Relaxed structures: P-421m BaSe3(100) on R-3m RbSmO2(0001)

3 cells of BaSe3(100) on 8 of RbSmO2(0001), with [010] along [1-210]; the film is strained by −2.2% and −2.5% in the plane and +2.4% along its normal. The learned potential PET-MAD placed the film on the substrate, for up to three pairs of terminations. DFT then relaxed up to 6 Å on each side of the interface, with the rest of the substrate held and the rest of the film rigid, and the same atoms of each slab alone.

The interface (21 Ba, 48 O, 24 Rb, 63 Se and 24 Sm atoms), relaxed in r2SCAN+rVV10:
180
Lattice="-7.1441 0 0 0 -12.3739 0 0 0 60.48" pbc="T T F"
Rb -5.488 -9.359 6.706
Rb -0.13 -6.265 6.706
Rb -1.916 -3.172 6.706
Rb -3.702 -0.078 6.706
O -3.647 -10.354 8.516
O -5.433 -7.261 8.516
O -0.075 -4.167 8.516
O -1.861 -1.074 8.516
O -7.102 -10.286 8.638
O -1.744 -7.192 8.638
O -3.53 -4.099 8.638
O -5.316 -1.005 8.638
Sm -1.775 -11.335 9.59
Sm -3.562 -8.242 9.59
Sm -5.348 -5.149 9.59
Sm -7.134 -2.055 9.59
Sm -5.377 -11.352 9.725
Sm -0.019 -8.259 9.725
Sm -1.805 -5.165 9.725
Sm -3.591 -2.072 9.725
O -3.551 -12.36 10.815
O -5.337 -9.267 10.815
O -1.828 -9.303 10.762
O -7.123 -6.173 10.815
O -3.614 -6.21 10.762
O -5.4 -3.116 10.762
O -1.765 -3.08 10.815
O -0.042 -0.023 10.762
Rb -3.572 -10.312 12.848
Rb 0 -10.312 12.848
Rb -5.358 -7.218 12.848
Rb -1.786 -7.218 12.848
Rb -3.572 -4.125 12.848
Rb 0 -4.125 12.848
Rb -5.358 -1.031 12.848
Rb -1.786 -1.031 12.848
O -5.358 -11.343 14.921
O -1.786 -11.343 14.921
O -3.572 -8.249 14.921
O 0 -8.249 14.921
O -5.358 -5.156 14.921
O -1.786 -5.156 14.921
O -3.572 -2.062 14.921
O 0 -2.062 14.921
Sm -5.358 -9.28 16.099
Sm -1.786 -9.28 16.099
Sm -3.572 -6.187 16.099
Sm 0 -6.187 16.099
Sm -5.358 -3.094 16.099
Sm -1.786 -3.094 16.099
Sm -3.572 0 16.099
Sm 0 0 16.099
O -3.572 -10.312 17.278
O 0 -10.312 17.278
O -5.358 -7.218 17.278
O -1.786 -7.218 17.278
O -3.572 -4.125 17.278
O 0 -4.125 17.278
O -5.358 -1.031 17.278
O -1.786 -1.031 17.278
Rb -5.358 -11.343 19.351
Rb -1.786 -11.343 19.351
Rb -3.572 -8.249 19.351
Rb 0 -8.249 19.351
Rb -5.358 -5.156 19.351
Rb -1.786 -5.156 19.351
Rb -3.572 -2.062 19.351
Rb 0 -2.062 19.351
O -7.102 -12.351 21.441
O -5.394 -9.31 21.377
O -3.518 -6.175 21.434
O -0.029 -6.217 21.364
O -5.313 -3.077 21.422
O -1.813 -3.121 21.357
O -3.602 -0.022 21.364
O -1.733 -9.263 21.455
Sm -3.562 -10.321 22.523
Sm -5.344 -7.23 22.505
Sm -7.135 -4.133 22.495
Sm -1.781 -1.031 22.51
Sm -0.01 -10.324 22.715
Sm -1.789 -7.235 22.702
Sm -3.584 -4.147 22.665
Sm -5.378 -1.052 22.661
O -5.41 -5.196 23.641
O -1.855 -11.397 23.671
O -3.623 -8.285 23.652
O -0.057 -2.11 23.654
O -5.284 -11.307 23.777
O -7.046 -8.196 23.807
O -1.687 -5.117 23.784
O -3.494 -2.045 23.75
Rb -6.897 -6.084 25.622
Rb -1.693 -3.071 25.565
Rb -3.567 -0.029 25.594
Rb -5.13 -9.169 25.656
Se -3.409 -6.371 28.221
Se -3.364 -10.501 28.402
Se -3.41 -2.246 28.388
Se -4.852 -5.045 29.58
Se -4.86 -9.144 29.665
Se -4.857 -0.897 29.715
Ba -1.54 -8.456 30.128
Ba -1.563 -4.368 30.148
Ba -1.512 -0.226 30.17
Se -6.299 -10.46 31.142
Se -6.277 -6.362 31.088
Se -6.297 -2.251 31.146
Se -2.89 -10.558 32.232
Se -2.908 -6.445 32.225
Se -2.895 -2.325 32.233
Se -1.517 -11.908 33.649
Ba -5.12 -8.444 33.586
Se -1.516 -7.785 33.646
Ba -5.121 -4.325 33.587
Ba -5.112 -0.197 33.582
Se -1.516 -3.669 33.654
Se -0.142 -10.552 35.029
Se -0.142 -6.428 35.029
Se -0.142 -2.303 35.029
Se -3.716 -10.478 35.905
Se -3.716 -6.353 35.905
Se -3.716 -2.229 35.905
Se -5.067 -9.137 37.341
Ba -1.516 -8.438 37.339
Se -5.067 -5.012 37.341
Ba -1.516 -4.314 37.339
Se -5.067 -0.888 37.341
Ba -1.516 -0.189 37.339
Se -6.468 -10.439 38.769
Se -6.468 -6.314 38.769
Se -6.468 -2.19 38.769
Se -2.893 -10.51 39.653
Se -2.893 -6.386 39.653
Se -2.893 -2.261 39.653
Se -1.548 -11.854 41.09
Ba -5.099 -8.428 41.083
Se -1.548 -7.729 41.09
Ba -5.099 -4.303 41.083
Se -1.548 -3.604 41.09
Ba -5.099 -0.179 41.083
Se -0.142 -10.552 42.514
Se -0.142 -6.428 42.514
Se -0.142 -2.303 42.514
Se -3.716 -10.478 43.389
Se -3.716 -6.353 43.389
Se -3.716 -2.229 43.389
Se -5.067 -9.137 44.826
Ba -1.516 -8.438 44.823
Se -5.067 -5.012 44.826
Ba -1.516 -4.314 44.823
Se -5.067 -0.888 44.826
Ba -1.516 -0.189 44.823
Se -6.468 -10.439 46.253
Se -6.468 -6.314 46.253
Se -6.468 -2.19 46.253
Se -2.893 -10.51 47.137
Se -2.893 -6.386 47.137
Se -2.893 -2.261 47.137
Se -1.512 -11.85 48.528
Se -1.512 -7.726 48.528
Se -1.512 -3.601 48.528
Ba -5.062 -8.413 48.586
Ba -5.062 -4.288 48.586
Ba -5.062 -0.163 48.586
Se -0.13 -10.521 49.949
Se -0.13 -6.396 49.949
Se -0.13 -2.272 49.949
Se -3.843 -10.442 51.012
Se -3.843 -6.317 51.012
Se -3.843 -2.193 51.012
Ba -1.471 -8.443 52.09
Ba -1.471 -4.318 52.09
Ba -1.471 -0.194 52.09
Se -5.275 -9.123 52.468
Se -5.275 -4.999 52.468
Se -5.275 -0.874 52.468
Se -6.667 -10.479 53.8
Se -6.667 -6.354 53.8
Se -6.667 -2.23 53.8

The strained slab of P-421m BaSe3(100) alone (21 Ba and 63 Se atoms), relaxed in r2SCAN+rVV10:
84
Lattice="-7.1441 0 0 0 -12.3739 0 0 0 40.32" pbc="T T F"
Se -3.511 -10.534 7.461
Se -3.512 -6.41 7.46
Se -3.51 -2.284 7.459
Se -4.87 -9.148 8.799
Se -4.871 -5.024 8.798
Se -4.87 -0.9 8.798
Ba -1.529 -8.498 9.149
Ba -1.529 -4.374 9.148
Ba -1.529 -0.249 9.149
Se -6.299 -10.491 10.244
Se -6.299 -6.366 10.244
Se -6.299 -2.242 10.243
Se -2.852 -10.578 11.3
Se -2.852 -6.454 11.299
Se -2.852 -2.329 11.299
Ba -5.092 -8.46 12.642
Ba -5.092 -4.335 12.642
Ba -5.093 -0.211 12.641
Se -1.488 -11.922 12.723
Se -1.488 -7.798 12.723
Se -1.488 -3.673 12.723
Se -0.118 -10.567 14.108
Se -0.118 -6.442 14.108
Se -0.118 -2.318 14.108
Se -3.691 -10.493 14.983
Se -3.691 -6.368 14.983
Se -3.691 -2.243 14.983
Se -5.042 -9.152 16.42
Ba -1.492 -8.453 16.417
Se -5.042 -5.027 16.42
Ba -1.492 -4.328 16.417
Se -5.042 -0.903 16.42
Ba -1.492 -0.204 16.417
Se -6.444 -10.454 17.847
Se -6.444 -6.329 17.847
Se -6.444 -2.204 17.847
Se -2.868 -10.525 18.731
Se -2.868 -6.4 18.731
Se -2.868 -2.276 18.731
Se -1.523 -11.868 20.168
Ba -5.075 -8.443 20.161
Se -1.523 -7.744 20.168
Ba -5.075 -4.318 20.161
Se -1.523 -3.619 20.168
Ba -5.075 -0.194 20.161
Se -0.118 -10.567 21.593
Se -0.118 -6.442 21.593
Se -0.118 -2.318 21.593
Se -3.691 -10.493 22.468
Se -3.691 -6.368 22.468
Se -3.691 -2.243 22.468
Se -5.042 -9.152 23.904
Ba -1.492 -8.453 23.902
Se -5.042 -5.027 23.904
Ba -1.492 -4.328 23.902
Se -5.042 -0.903 23.904
Ba -1.492 -0.204 23.902
Se -6.444 -10.454 25.332
Se -6.444 -6.329 25.332
Se -6.444 -2.204 25.332
Se -2.868 -10.525 26.216
Se -2.868 -6.4 26.216
Se -2.868 -2.276 26.216
Se -1.488 -11.865 27.606
Se -1.488 -7.74 27.606
Se -1.488 -3.616 27.606
Ba -5.038 -8.427 27.664
Ba -5.038 -4.303 27.664
Ba -5.038 -0.178 27.664
Se -0.106 -10.536 29.028
Se -0.106 -6.411 29.028
Se -0.106 -2.287 29.028
Se -3.819 -10.457 30.09
Se -3.819 -6.332 30.09
Se -3.819 -2.207 30.09
Ba -1.446 -8.458 31.169
Ba -1.446 -4.333 31.169
Ba -1.446 -0.208 31.169
Se -5.251 -9.138 31.547
Se -5.251 -5.014 31.547
Se -5.251 -0.889 31.547
Se -6.643 -10.494 32.879
Se -6.643 -6.369 32.879
Se -6.643 -2.244 32.879
